Relaxed structures from a DFT study of interstitial N at the (211) twin boundary in θ-CuAl2

They can include metastable forms and reference structures, such as a clean host or a free molecule. Learned potentials proposed many of the starting structures, and made any amorphous part.

A slab (Al96Cu48N), relaxed in r2SCAN with the first 24 atoms held:
145
Lattice="6.8402 -4.8015 0 1.689 9.603 0 0 0 39.64" pbc="T T F"
Cu 1.571 2.317 17.955
Cu 2.416 7.118 17.955
Al 5.417 0.649 18.338
Al 6.262 5.45 18.338
Al 0.703 0.057 18.611
Al 1.547 4.858 18.611
Al 2.96 -1.743 18.666
Al 3.805 3.059 18.666
Al 6.166 -2.003 18.966
Al 7.01 2.799 18.966
Cu 3.075 0.682 19.226
Cu 3.92 5.484 19.226
Cu 1.445 2.041 20.403
Cu 2.289 6.843 20.403
Al 4.431 -0.789 20.708
Al 5.276 4.013 20.708
Al 5.963 -3.666 20.989
Al 6.808 1.135 20.989
Al 1.511 -0.405 21.178
Al 2.356 4.396 21.178
Al 3.778 1.839 21.382
Al 4.623 6.64 21.382
Cu 6.763 -1.296 21.505
Cu 7.607 3.505 21.505
Cu 6.272 -1.973 6.478
Cu 7.116 2.828 6.478
Al 3.361 1.129 6.886
Al 4.202 5.929 6.882
Al 6.203 0.476 6.984
Al 7.047 5.279 6.98
Al 1.707 3.535 7.052
Al 2.55 8.336 7.054
Al 4.051 -1.526 7.246
Al 4.895 3.28 7.244
Cu 0.912 1.22 7.472
Cu 1.755 6.022 7.472
Cu 2.389 -0.257 8.72
Cu 3.233 4.545 8.72
Al 6.266 -2.081 8.968
Al 7.11 2.72 8.968
Al 4.764 0.569 9.302
Al 5.609 5.371 9.299
Al 2.396 2.204 9.424
Al 3.24 7.005 9.424
Al 0.069 0.076 9.654
Al 0.913 4.877 9.655
Cu 3.915 -1.746 9.848
Cu 4.76 3.056 9.847
Cu 5.395 -3.218 11.071
Cu 6.24 1.585 11.072
Al 2.409 -0.237 11.269
Al 3.253 4.565 11.268
Al 0.891 2.427 11.59
Al 1.736 7.228 11.59
Al 5.386 -0.746 11.686
Al 6.231 4.056 11.685
Al 3.903 1.905 11.992
Al 4.747 6.707 11.993
Cu 0.053 0.096 12.217
Cu 0.897 4.898 12.217
Cu 2.397 3.427 13.381
Cu 3.241 8.229 13.383
Al 5.399 -3.16 13.615
Al 6.243 1.641 13.616
Al 3.895 -0.514 13.931
Al 4.74 4.288 13.931
Al 1.565 1.104 13.998
Al 2.411 5.905 13.999
Al 6.888 -1.026 14.344
Al 7.733 3.775 14.344
Cu 3.903 1.957 14.552
Cu 4.748 6.758 14.553
Cu 5.387 0.51 15.748
Cu 6.232 5.311 15.749
Al 2.401 3.475 15.912
Al 3.245 8.276 15.913
Al 6.879 -3.412 16.192
Al 7.724 1.389 16.192
Al 4.514 -1.815 16.406
Al 5.358 2.987 16.406
Al 3.059 0.783 16.672
Al 3.905 5.583 16.674
Cu 6.894 -0.93 16.895
Cu 7.739 3.871 16.895
Cu 5.306 0.254 22.737
Cu 6.151 5.057 22.739
Al 1.437 2.01 22.947
Al 2.283 6.817 22.948
Al 5.288 -2.232 23.386
Al 2.981 -0.617 23.355
Al 6.134 2.569 23.386
Al 3.827 4.186 23.355
Al 7.615 -0.127 23.689
Al 8.461 4.672 23.691
Cu 3.785 1.71 23.922
Cu 4.628 6.513 23.925
Cu 2.275 3.174 25.076
Cu 3.122 7.972 25.092
Al 5.282 0.17 25.289
Al 6.128 4.976 25.295
Al 6.778 -2.48 25.609
Al 7.622 2.325 25.613
Al 2.284 0.708 25.738
Al 3.139 5.505 25.751
Al 3.788 -1.959 26.033
Al 4.634 2.849 26.026
Cu 7.627 -0.153 26.24
Cu 8.469 4.652 26.242
Cu 5.29 -3.489 27.417
Cu 6.132 1.311 27.413
Al 2.298 3.13 27.638
Al 3.136 7.924 27.654
Al 6.113 -1.157 28.031
Al 3.781 0.447 27.952
Al 6.958 3.643 28.031
Al 4.629 5.27 27.982
Al 0.813 0.981 28.368
Al 1.651 5.777 28.356
Cu 3.792 -2.017 28.581
Cu 4.62 2.797 28.555
Cu 2.298 -0.566 29.816
Cu 3.164 4.263 29.827
Al 5.343 -3.521 29.993
Al 6.131 1.26 29.957
Al 0.791 3.415 30.175
Al 1.621 8.233 30.226
Al 3.172 1.737 30.297
Al 4.028 6.587 30.394
Al 5.526 3.925 30.649
Al 4.642 -0.907 30.692
Cu 0.817 0.955 30.904
Cu 1.658 5.771 30.896
Cu 6.957 2.382 32.064
Cu 6.247 -2.387 32.169
Al 3.428 4.559 32.444
Al 2.423 -0.311 32.56
Al 6.967 -0.042 32.593
Al 4.605 1.651 32.634
Al 1.853 2.442 32.635
Al 5.631 6.4 32.66
Al 8.03 4.662 32.837
Al 2.463 6.933 32.984
Cu 4.702 -0.811 33.139
Cu 5.651 3.997 33.137
N 2.7 8.633 33.516

A slab (Al96Cu48N), relaxed in r2SCAN with the first 24 atoms held:
145
Lattice="6.8402 -4.8015 0 1.689 9.603 0 0 0 39.64" pbc="T T F"
Cu 1.571 2.317 17.955
Cu 2.416 7.118 17.955
Al 5.417 0.649 18.338
Al 6.262 5.45 18.338
Al 0.703 0.057 18.611
Al 1.547 4.858 18.611
Al 2.96 -1.743 18.666
Al 3.805 3.059 18.666
Al 6.166 -2.003 18.966
Al 7.01 2.799 18.966
Cu 3.075 0.682 19.226
Cu 3.92 5.484 19.226
Cu 1.445 2.041 20.403
Cu 2.289 6.843 20.403
Al 4.431 -0.789 20.708
Al 5.276 4.013 20.708
Al 5.963 -3.666 20.989
Al 6.808 1.135 20.989
Al 1.511 -0.405 21.178
Al 2.356 4.396 21.178
Al 3.778 1.839 21.382
Al 4.623 6.64 21.382
Cu 6.763 -1.296 21.505
Cu 7.607 3.505 21.505
Cu 6.272 -1.973 6.479
Cu 7.117 2.828 6.478
Al 3.36 1.128 6.886
Al 4.203 5.928 6.884
Al 6.203 0.476 6.982
Al 7.048 5.277 6.983
Al 1.707 3.535 7.053
Al 2.551 8.336 7.054
Al 4.051 -1.525 7.248
Al 4.896 3.278 7.246
Cu 0.912 1.22 7.474
Cu 1.756 6.021 7.472
Cu 2.39 -0.257 8.721
Cu 3.234 4.544 8.722
Al 6.266 -2.081 8.969
Al 7.111 2.72 8.969
Al 4.766 0.569 9.301
Al 5.609 5.371 9.301
Al 2.396 2.203 9.425
Al 3.241 7.004 9.424
Al 0.069 0.075 9.656
Al 0.913 4.877 9.654
Cu 3.916 -1.746 9.849
Cu 4.76 3.056 9.848
Cu 5.396 -3.218 11.072
Cu 6.241 1.584 11.072
Al 2.409 -0.236 11.27
Al 3.253 4.565 11.269
Al 0.891 2.427 11.592
Al 1.737 7.228 11.59
Al 5.387 -0.746 11.687
Al 6.232 4.056 11.686
Al 3.903 1.905 11.992
Al 4.747 6.707 11.993
Cu 0.053 0.096 12.218
Cu 0.898 4.898 12.218
Cu 2.397 3.427 13.383
Cu 3.241 8.229 13.383
Al 5.398 -3.161 13.616
Al 6.243 1.641 13.616
Al 3.895 -0.515 13.932
Al 4.739 4.288 13.933
Al 1.565 1.104 14
Al 2.41 5.905 14
Al 6.887 -1.026 14.344
Al 7.733 3.775 14.345
Cu 3.903 1.957 14.552
Cu 4.748 6.758 14.552
Cu 5.386 0.51 15.749
Cu 6.232 5.311 15.75
Al 2.4 3.474 15.912
Al 3.246 8.275 15.913
Al 6.879 -3.412 16.193
Al 7.724 1.389 16.192
Al 4.512 -1.814 16.406
Al 5.358 2.987 16.407
Al 3.058 0.782 16.673
Al 3.905 5.583 16.674
Cu 6.894 -0.93 16.895
Cu 7.739 3.871 16.896
Cu 5.307 0.255 22.733
Cu 6.151 5.058 22.743
Al 1.437 2.01 22.946
Al 2.282 6.813 22.947
Al 5.29 -2.229 23.384
Al 2.985 -0.615 23.354
Al 6.132 2.569 23.385
Al 3.828 4.186 23.35
Al 7.613 -0.132 23.689
Al 8.461 4.669 23.689
Cu 3.785 1.709 23.92
Cu 4.629 6.515 23.928
Cu 2.279 3.174 25.077
Cu 3.122 7.974 25.087
Al 5.286 0.169 25.284
Al 6.131 4.978 25.297
Al 6.777 -2.485 25.612
Al 7.627 2.32 25.609
Al 2.287 0.706 25.733
Al 3.129 5.508 25.738
Al 3.792 -1.947 26.031
Al 4.64 2.843 26.018
Cu 7.622 -0.162 26.239
Cu 8.467 4.642 26.238
Cu 5.293 -3.497 27.43
Cu 6.143 1.307 27.413
Al 2.294 3.106 27.629
Al 3.133 7.946 27.657
Al 6.125 -1.169 28.037
Al 3.775 0.469 27.962
Al 4.644 5.262 27.952
Al 6.989 3.631 28.065
Al 1.659 5.773 28.342
Al 0.797 0.979 28.373
Cu 4.642 2.778 28.539
Cu 3.776 -1.993 28.556
Cu 3.176 4.252 29.741
Cu 2.284 -0.51 29.811
Al 5.256 -3.521 29.983
Al 6.194 1.315 29.987
Al 0.816 3.437 30.196
Al 4.043 6.578 30.349
Al 1.666 8.222 30.282
Al 3.165 1.804 30.369
Al 4.599 -0.77 30.615
Al 5.517 3.894 30.649
Cu 0.745 1.013 30.899
Cu 1.673 5.713 30.871
Cu 6.034 -2.221 31.983
Cu 7.128 2.482 32.187
Al 3.312 4.275 32.333
Al 2.379 -0.467 32.497
Al 6.983 -0.003 32.589
Al 4.726 1.732 32.624
Al 5.467 6.518 32.669
Al 7.894 4.811 32.82
Al 2.67 6.87 32.8
Al 1.558 2.416 32.889
Cu 4.666 -0.673 33.139
Cu 5.592 4.088 33.13
N 1.065 0.676 33.152

A slab (Al96Cu48N), relaxed in r2SCAN with the first 24 atoms held:
145
Lattice="6.8402 -4.8015 0 1.689 9.603 0 0 0 39.64" pbc="T T F"
Cu 1.571 2.317 17.955
Cu 2.416 7.118 17.955
Al 5.417 0.649 18.338
Al 6.262 5.45 18.338
Al 0.703 0.057 18.611
Al 1.547 4.858 18.611
Al 2.96 -1.743 18.666
Al 3.805 3.059 18.666
Al 6.166 -2.003 18.966
Al 7.01 2.799 18.966
Cu 3.075 0.682 19.226
Cu 3.92 5.484 19.226
Cu 1.445 2.041 20.403
Cu 2.289 6.843 20.403
Al 4.431 -0.789 20.708
Al 5.276 4.013 20.708
Al 5.963 -3.666 20.989
Al 6.808 1.135 20.989
Al 1.511 -0.405 21.178
Al 2.356 4.396 21.178
Al 3.778 1.839 21.382
Al 4.623 6.64 21.382
Cu 6.763 -1.296 21.505
Cu 7.607 3.505 21.505
Cu 6.272 -1.973 6.478
Cu 7.115 2.828 6.478
Al 3.356 1.125 6.881
Al 4.206 5.929 6.888
Al 6.203 0.477 6.979
Al 7.047 5.277 6.985
Al 1.707 3.534 7.052
Al 2.55 8.337 7.054
Al 4.051 -1.522 7.245
Al 4.894 3.273 7.248
Cu 0.91 1.219 7.472
Cu 1.756 6.021 7.471
Cu 2.389 -0.258 8.722
Cu 3.233 4.543 8.72
Al 6.266 -2.081 8.968
Al 7.11 2.72 8.968
Al 4.765 0.569 9.298
Al 5.608 5.37 9.303
Al 2.396 2.203 9.424
Al 3.24 7.004 9.425
Al 0.068 0.075 9.655
Al 0.913 4.877 9.654
Cu 3.916 -1.746 9.847
Cu 4.759 3.055 9.849
Cu 5.396 -3.217 11.071
Cu 6.24 1.583 11.071
Al 2.409 -0.236 11.269
Al 3.253 4.565 11.269
Al 0.891 2.427 11.591
Al 1.736 7.228 11.591
Al 5.387 -0.746 11.685
Al 6.231 4.055 11.686
Al 3.903 1.905 11.993
Al 4.748 6.706 11.992
Cu 0.053 0.096 12.217
Cu 0.897 4.898 12.219
Cu 2.397 3.428 13.382
Cu 3.242 8.228 13.382
Al 5.399 -3.161 13.615
Al 6.243 1.641 13.616
Al 3.896 -0.514 13.931
Al 4.74 4.287 13.931
Al 1.566 1.104 13.998
Al 2.41 5.906 14
Al 6.888 -1.027 14.345
Al 7.734 3.775 14.345
Cu 3.903 1.956 14.551
Cu 4.748 6.759 14.552
Cu 6.231 5.311 15.748
Cu 5.387 0.51 15.75
Al 2.402 3.474 15.913
Al 3.246 8.275 15.913
Al 6.88 -3.413 16.191
Al 7.723 1.39 16.193
Al 4.514 -1.815 16.406
Al 5.358 2.987 16.404
Al 3.06 0.783 16.672
Al 3.904 5.583 16.672
Cu 6.895 -0.931 16.894
Cu 7.739 3.872 16.895
Cu 5.306 0.255 22.735
Cu 6.15 5.053 22.741
Al 1.434 2.012 22.948
Al 2.277 6.81 22.948
Al 5.289 -2.233 23.386
Al 2.986 -0.62 23.355
Al 6.132 2.568 23.387
Al 3.824 4.186 23.359
Al 7.611 -0.129 23.695
Al 8.457 4.672 23.689
Cu 3.781 1.71 23.92
Cu 4.626 6.511 23.92
Cu 2.273 3.173 25.085
Cu 3.11 7.969 25.074
Al 5.277 0.172 25.294
Al 6.119 4.972 25.289
Al 6.771 -2.477 25.622
Al 7.616 2.317 25.621
Al 2.278 0.7 25.724
Al 3.118 5.509 25.743
Al 3.775 -1.95 26.026
Al 4.626 2.845 26.027
Cu 7.611 -0.156 26.247
Cu 8.46 4.643 26.244
Cu 5.266 -3.499 27.414
Cu 6.125 1.317 27.43
Al 2.276 3.141 27.646
Al 3.111 7.917 27.642
Al 3.774 0.464 27.925
Al 4.607 5.274 27.983
Al 6.118 -1.161 28.055
Al 6.97 3.643 28.079
Al 0.777 0.984 28.343
Al 1.626 5.791 28.398
Cu 3.78 -2.008 28.56
Cu 4.612 2.809 28.562
Cu 2.281 -0.521 29.735
Cu 3.116 4.285 29.813
Al 5.278 -3.517 30.014
Al 6.135 1.324 29.987
Al 3.098 1.787 30.258
Al 0.775 3.446 30.252
Al 3.951 6.616 30.342
Al 1.611 8.263 30.297
Al 4.639 -0.858 30.629
Al 5.448 3.951 30.664
Cu 0.779 1.025 30.88
Cu 1.594 5.747 31.003
Cu 6.051 -2.324 32.233
Cu 6.924 2.538 32.181
Al 2.328 -0.407 32.3
Al 6.719 0.076 32.527
Al 3.376 4.571 32.487
Al 5.284 6.721 32.733
Al 4.493 1.855 32.835
Al 8.15 4.769 32.818
Al 1.504 2.237 32.943
Al 2.493 7.081 32.851
Cu 4.527 -0.613 33.138
Cu 5.778 4.408 33.078
N 3.104 2.967 33.35

A slab (Al96Cu48N), relaxed in r2SCAN with the first 24 atoms held:
145
Lattice="6.8402 -4.8015 0 1.689 9.603 0 0 0 39.64" pbc="T T F"
Cu 1.571 2.317 17.955
Cu 2.416 7.118 17.955
Al 5.417 0.649 18.338
Al 6.262 5.45 18.338
Al 0.703 0.057 18.611
Al 1.547 4.858 18.611
Al 2.96 -1.743 18.666
Al 3.805 3.059 18.666
Al 6.166 -2.003 18.966
Al 7.01 2.799 18.966
Cu 3.075 0.682 19.226
Cu 3.92 5.484 19.226
Cu 1.445 2.041 20.403
Cu 2.289 6.843 20.403
Al 4.431 -0.789 20.708
Al 5.276 4.013 20.708
Al 5.963 -3.666 20.989
Al 6.808 1.135 20.989
Al 1.511 -0.405 21.178
Al 2.356 4.396 21.178
Al 3.778 1.839 21.382
Al 4.623 6.64 21.382
Cu 6.763 -1.296 21.505
Cu 7.607 3.505 21.505
N 5.666 4.345 6.316
Cu 7.076 2.822 6.423
Cu 6.256 -1.934 6.5
Al 3.277 0.977 6.779
Al 4.38 5.679 6.763
Al 6.225 0.469 7.002
Al 1.727 3.518 7.03
Al 7.103 5.341 6.986
Al 2.56 8.355 7.019
Al 3.983 -1.636 7.279
Al 4.795 3.01 7.338
Cu 1.832 6.029 7.348
Cu 0.889 1.224 7.455
Cu 2.381 -0.265 8.732
Cu 3.236 4.543 8.702
Al 6.266 -2.057 8.992
Al 7.139 2.656 8.975
Al 4.756 0.573 9.29
Al 2.405 2.2 9.389
Al 5.546 5.389 9.409
Al 3.229 7.005 9.362
Al 0.029 0.065 9.623
Al 0.941 4.877 9.644
Cu 3.903 -1.738 9.875
Cu 4.777 3.061 9.877
Cu 5.398 -3.21 11.091
Cu 6.246 1.564 11.076
Al 2.397 -0.225 11.275
Al 3.246 4.56 11.261
Al 0.906 2.42 11.571
Al 1.746 7.223 11.57
Al 5.384 -0.744 11.691
Al 6.229 4.035 11.74
Al 3.904 1.907 11.994
Al 4.732 6.7 11.991
Cu 0.044 0.091 12.201
Cu 0.899 4.889 12.219
Cu 2.394 3.423 13.381
Cu 3.233 8.222 13.375
Al 5.392 -3.17 13.622
Al 6.243 1.636 13.619
Al 3.885 -0.517 13.935
Al 4.74 4.281 13.947
Al 1.565 1.096 13.986
Al 2.409 5.9 13.997
Al 6.889 -1.028 14.347
Al 7.729 3.774 14.343
Cu 4.745 6.753 14.549
Cu 3.899 1.954 14.554
Cu 5.384 0.508 15.747
Cu 6.23 5.311 15.758
Al 2.4 3.476 15.913
Al 3.242 8.273 15.903
Al 6.881 -3.414 16.187
Al 7.722 1.386 16.194
Al 4.513 -1.818 16.403
Al 5.358 2.987 16.404
Al 3.057 0.778 16.671
Al 3.902 5.581 16.674
Cu 6.891 -0.933 16.893
Cu 7.74 3.87 16.896
Cu 5.307 0.254 22.738
Cu 6.152 5.056 22.738
Al 1.437 2.012 22.946
Al 2.28 6.812 22.946
Al 5.289 -2.232 23.385
Al 2.984 -0.615 23.352
Al 6.134 2.569 23.385
Al 3.828 4.186 23.352
Al 7.615 -0.128 23.689
Al 8.459 4.672 23.689
Cu 3.784 1.712 23.921
Cu 4.628 6.513 23.92
Cu 2.274 3.175 25.079
Cu 3.12 7.977 25.079
Al 5.281 0.172 25.291
Al 6.125 4.975 25.291
Al 6.777 -2.479 25.613
Al 7.622 2.322 25.614
Al 2.281 0.709 25.734
Al 3.125 5.511 25.733
Al 3.784 -1.952 26.025
Al 4.629 2.85 26.025
Cu 7.62 -0.154 26.242
Cu 8.465 4.648 26.242
Cu 5.281 -3.489 27.416
Cu 6.125 1.313 27.417
Al 2.283 3.128 27.644
Al 3.128 7.93 27.643
Al 6.116 -1.158 28.042
Al 3.775 0.472 27.962
Al 6.96 3.644 28.042
Al 4.619 5.274 27.96
Al 0.79 0.983 28.367
Al 1.635 5.785 28.366
Cu 3.778 -1.999 28.565
Cu 4.623 2.803 28.564
Cu 2.297 -0.525 29.793
Cu 3.141 4.277 29.792
Al 5.293 -3.508 29.981
Al 6.137 1.294 29.981
Al 0.778 3.426 30.212
Al 1.622 8.228 30.212
Al 3.147 1.791 30.335
Al 3.993 6.592 30.335
Al 4.648 -0.863 30.666
Al 5.493 3.938 30.666
Cu 0.772 0.965 30.917
Cu 1.617 5.766 30.917
Cu 6.136 -2.36 32.165
Cu 6.981 2.442 32.165
Al 2.434 -0.301 32.394
Al 3.278 4.499 32.392
Al 6.935 -0.045 32.589
Al 4.589 1.698 32.648
Al 7.779 4.757 32.59
Al 5.433 6.5 32.651
Al 1.741 2.349 32.754
Al 2.587 7.151 32.754
Cu 4.657 -0.75 33.155
Cu 5.501 4.052 33.155

A slab (Al96Cu48N), relaxed in r2SCAN with the first 24 atoms held:
145
Lattice="6.8402 -4.8015 0 1.689 9.603 0 0 0 39.64" pbc="T T F"
Cu 1.571 2.317 17.955
Cu 2.416 7.118 17.955
Al 5.417 0.649 18.338
Al 6.262 5.45 18.338
Al 0.703 0.057 18.611
Al 1.547 4.858 18.611
Al 2.96 -1.743 18.666
Al 3.805 3.059 18.666
Al 6.166 -2.003 18.966
Al 7.01 2.799 18.966
Cu 3.075 0.682 19.226
Cu 3.92 5.484 19.226
Cu 1.445 2.041 20.403
Cu 2.289 6.843 20.403
Al 4.431 -0.789 20.708
Al 5.276 4.013 20.708
Al 5.963 -3.666 20.989
Al 6.808 1.135 20.989
Al 1.511 -0.405 21.178
Al 2.356 4.396 21.178
Al 3.778 1.839 21.382
Al 4.623 6.64 21.382
Cu 6.763 -1.296 21.505
Cu 7.607 3.505 21.505
Cu 6.27 -1.974 6.478
Cu 7.114 2.827 6.478
Al 3.357 1.126 6.883
Al 4.201 5.927 6.884
Al 6.201 0.476 6.982
Al 7.045 5.277 6.981
Al 1.706 3.534 7.052
Al 2.549 8.335 7.053
Al 4.049 -1.526 7.247
Al 4.893 3.275 7.245
Cu 0.909 1.219 7.471
Cu 1.754 6.02 7.472
Cu 2.387 -0.258 8.72
Cu 3.232 4.543 8.721
Al 6.264 -2.082 8.968
Al 7.108 2.719 8.968
Al 4.763 0.568 9.301
Al 5.607 5.37 9.3
Al 2.394 2.202 9.424
Al 3.239 7.003 9.425
Al 0.067 0.074 9.654
Al 0.911 4.876 9.655
Cu 3.914 -1.747 9.848
Cu 4.758 3.055 9.848
Cu 5.394 -3.219 11.07
Cu 6.239 1.583 11.071
Al 2.407 -0.237 11.268
Al 3.251 4.565 11.27
Al 0.889 2.425 11.591
Al 1.734 7.227 11.591
Al 5.384 -0.747 11.687
Al 6.229 4.055 11.686
Al 3.901 1.904 11.992
Al 4.746 6.706 11.992
Cu 0.051 0.095 12.218
Cu 0.895 4.896 12.218
Cu 2.395 3.426 13.382
Cu 3.24 8.228 13.383
Al 5.396 -3.161 13.614
Al 6.24 1.64 13.616
Al 3.894 -0.515 13.931
Al 4.737 4.286 13.931
Al 1.564 1.103 13.999
Al 2.409 5.904 13.999
Al 6.886 -1.028 14.344
Al 7.732 3.775 14.345
Cu 3.902 1.956 14.551
Cu 4.746 6.757 14.551
Cu 5.385 0.509 15.75
Cu 6.231 5.31 15.748
Al 2.4 3.473 15.912
Al 3.246 8.275 15.913
Al 6.878 -3.412 16.193
Al 7.722 1.389 16.193
Al 4.512 -1.815 16.404
Al 5.356 2.986 16.404
Al 3.058 0.782 16.673
Al 3.903 5.582 16.673
Cu 6.893 -0.931 16.895
Cu 7.738 3.871 16.895
Cu 5.31 0.248 22.741
Cu 6.154 5.055 22.741
Al 1.437 2.01 22.943
Al 2.279 6.811 22.946
Al 3.832 4.182 23.349
Al 5.295 -2.238 23.395
Al 2.985 -0.62 23.354
Al 6.136 2.567 23.388
Al 7.619 -0.137 23.691
Al 8.462 4.673 23.691
Cu 3.788 1.71 23.909
Cu 4.629 6.511 23.924
Cu 2.279 3.173 25.073
Cu 3.11 7.965 25.075
Al 5.282 0.169 25.294
Al 6.131 4.979 25.294
Al 6.784 -2.483 25.623
Al 7.617 2.307 25.632
Al 2.258 0.707 25.695
Al 3.128 5.504 25.738
Al 3.782 -1.957 26.036
Al 4.637 2.849 26.006
Cu 7.626 -0.164 26.25
Cu 8.46 4.633 26.252
Cu 5.293 -3.492 27.427
Cu 6.118 1.285 27.443
Al 2.287 3.101 27.639
Al 3.126 7.889 27.63
Al 3.741 0.443 27.858
Al 4.634 5.275 27.957
Al 6.147 -1.175 28.07
Al 6.978 3.631 28.066
Al 0.817 0.962 28.368
Al 1.652 5.737 28.378
Cu 4.633 2.816 28.518
Cu 3.806 -1.99 28.586
Cu 2.251 -0.607 29.764
Cu 3.16 4.21 29.808
Al 5.376 -3.498 29.975
Al 6.217 1.389 29.98
Al 3.165 1.715 30.282
Al 0.794 3.376 30.295
Al 3.983 6.553 30.348
Al 1.614 8.164 30.282
Al 5.558 4.026 30.634
Al 4.579 -0.976 30.782
Cu 1.609 5.689 30.942
Cu 0.845 0.888 30.956
N 4.719 0.89 30.994
Cu 6.171 -2.409 32.176
Cu 7.091 2.379 32.293
Al 3.262 4.311 32.373
Al 2.399 -0.489 32.54
Al 5.472 6.371 32.602
Al 7.848 4.708 32.675
Al 7.15 -0.19 32.822
Al 4.73 1.501 32.802
Al 2.631 6.947 32.847
Al 1.736 2.182 32.855
Cu 5.515 3.928 33.109
Cu 4.709 -0.907 33.32

A slab (Al96Cu48N), relaxed in r2SCAN with the first 24 atoms held:
145
Lattice="6.8402 -4.8015 0 1.689 9.603 0 0 0 39.64" pbc="T T F"
Cu 1.571 2.317 17.955
Cu 2.416 7.118 17.955
Al 5.417 0.649 18.338
Al 6.262 5.45 18.338
Al 0.703 0.057 18.611
Al 1.547 4.858 18.611
Al 2.96 -1.743 18.666
Al 3.805 3.059 18.666
Al 6.166 -2.003 18.966
Al 7.01 2.799 18.966
Cu 3.075 0.682 19.226
Cu 3.92 5.484 19.226
Cu 1.445 2.041 20.403
Cu 2.289 6.843 20.403
Al 4.431 -0.789 20.708
Al 5.276 4.013 20.708
Al 5.963 -3.666 20.989
Al 6.808 1.135 20.989
Al 1.511 -0.405 21.178
Al 2.356 4.396 21.178
Al 3.778 1.839 21.382
Al 4.623 6.64 21.382
Cu 6.763 -1.296 21.505
Cu 7.607 3.505 21.505
Cu 6.281 -2.041 6.495
Cu 7.439 2.938 6.561
Al 3.157 0.732 6.664
Al 4.194 5.551 6.745
Al 6.488 0.349 6.826
Al 2.994 8.19 6.831
Al 7.049 5.268 6.926
Al 1.766 3.429 7.001
Al 3.991 -1.926 7.237
N 4.882 1.207 7.186
Al 5.099 3.095 7.368
Cu 0.921 1.113 7.471
Cu 1.853 5.976 7.478
Cu 3.275 4.413 8.711
Cu 2.397 -0.316 8.803
Al 6.32 -2.123 8.962
Al 7.256 2.718 9.045
Al 4.746 0.626 9.102
Al 5.635 5.34 9.294
Al 2.404 2.14 9.435
Al 3.297 6.938 9.364
Al 0.976 4.823 9.643
Al 0.11 0.057 9.71
Cu 3.973 -1.74 9.827
Cu 4.787 3.03 9.917
Cu 6.241 1.518 11.009
Cu 5.407 -3.229 11.071
Al 2.422 -0.261 11.305
Al 3.277 4.551 11.281
Al 0.888 2.416 11.599
Al 1.76 7.212 11.575
Al 5.391 -0.76 11.685
Al 6.26 4.036 11.696
Al 3.904 1.878 12.007
Al 4.762 6.692 11.986
Cu 0.908 4.892 12.204
Cu 0.053 0.09 12.257
Cu 2.391 3.416 13.386
Cu 3.247 8.206 13.381
Al 5.398 -3.155 13.62
Al 6.251 1.627 13.594
Al 3.901 -0.529 13.935
Al 4.736 4.279 13.928
Al 1.574 1.091 14.011
Al 2.404 5.891 14
Al 6.892 -1.024 14.343
Al 7.723 3.764 14.344
Cu 3.913 1.95 14.544
Cu 4.74 6.746 14.558
Cu 6.228 5.309 15.748
Cu 5.388 0.505 15.751
Al 2.404 3.468 15.912
Al 3.248 8.274 15.914
Al 6.879 -3.412 16.195
Al 7.722 1.387 16.192
Al 4.514 -1.818 16.406
Al 5.358 2.981 16.401
Al 3.06 0.781 16.671
Al 3.9 5.575 16.676
Cu 6.895 -0.929 16.895
Cu 7.739 3.869 16.887
Cu 5.306 0.254 22.738
Cu 6.152 5.055 22.738
Al 1.437 2.01 22.945
Al 2.281 6.812 22.946
Al 5.288 -2.232 23.385
Al 2.98 -0.616 23.354
Al 6.132 2.569 23.386
Al 3.827 4.184 23.354
Al 7.614 -0.131 23.689
Al 8.46 4.671 23.689
Cu 3.783 1.71 23.921
Cu 4.627 6.512 23.92
Cu 2.274 3.172 25.08
Cu 3.118 7.974 25.08
Al 5.279 0.171 25.291
Al 6.125 4.973 25.29
Al 6.777 -2.482 25.615
Al 7.62 2.32 25.615
Al 2.279 0.707 25.734
Al 3.124 5.509 25.734
Al 3.783 -1.954 26.025
Al 4.628 2.847 26.026
Cu 7.619 -0.156 26.241
Cu 8.463 4.646 26.241
Cu 5.278 -3.492 27.416
Cu 6.123 1.309 27.417
Al 2.281 3.124 27.643
Al 3.126 7.927 27.643
Al 6.114 -1.161 28.042
Al 3.773 0.469 27.961
Al 6.957 3.641 28.041
Al 4.616 5.271 27.961
Al 0.788 0.98 28.367
Al 1.633 5.782 28.367
Cu 3.777 -2.003 28.565
Cu 4.62 2.799 28.566
Cu 2.295 -0.528 29.791
Cu 3.138 4.273 29.792
Al 5.29 -3.512 29.981
Al 6.134 1.29 29.981
Al 0.775 3.421 30.213
Al 1.62 8.223 30.212
Al 3.146 1.787 30.337
Al 3.989 6.589 30.335
Al 4.646 -0.868 30.667
Al 5.489 3.934 30.668
Cu 0.77 0.961 30.916
Cu 1.614 5.762 30.916
Cu 6.134 -2.364 32.167
Cu 6.978 2.438 32.166
Al 2.431 -0.307 32.392
Al 3.275 4.495 32.394
Al 6.932 -0.049 32.59
Al 7.776 4.753 32.589
Al 4.585 1.695 32.654
Al 5.43 6.496 32.651
Al 1.739 2.343 32.756
Al 2.583 7.145 32.755
Cu 4.654 -0.753 33.155
Cu 5.498 4.048 33.157
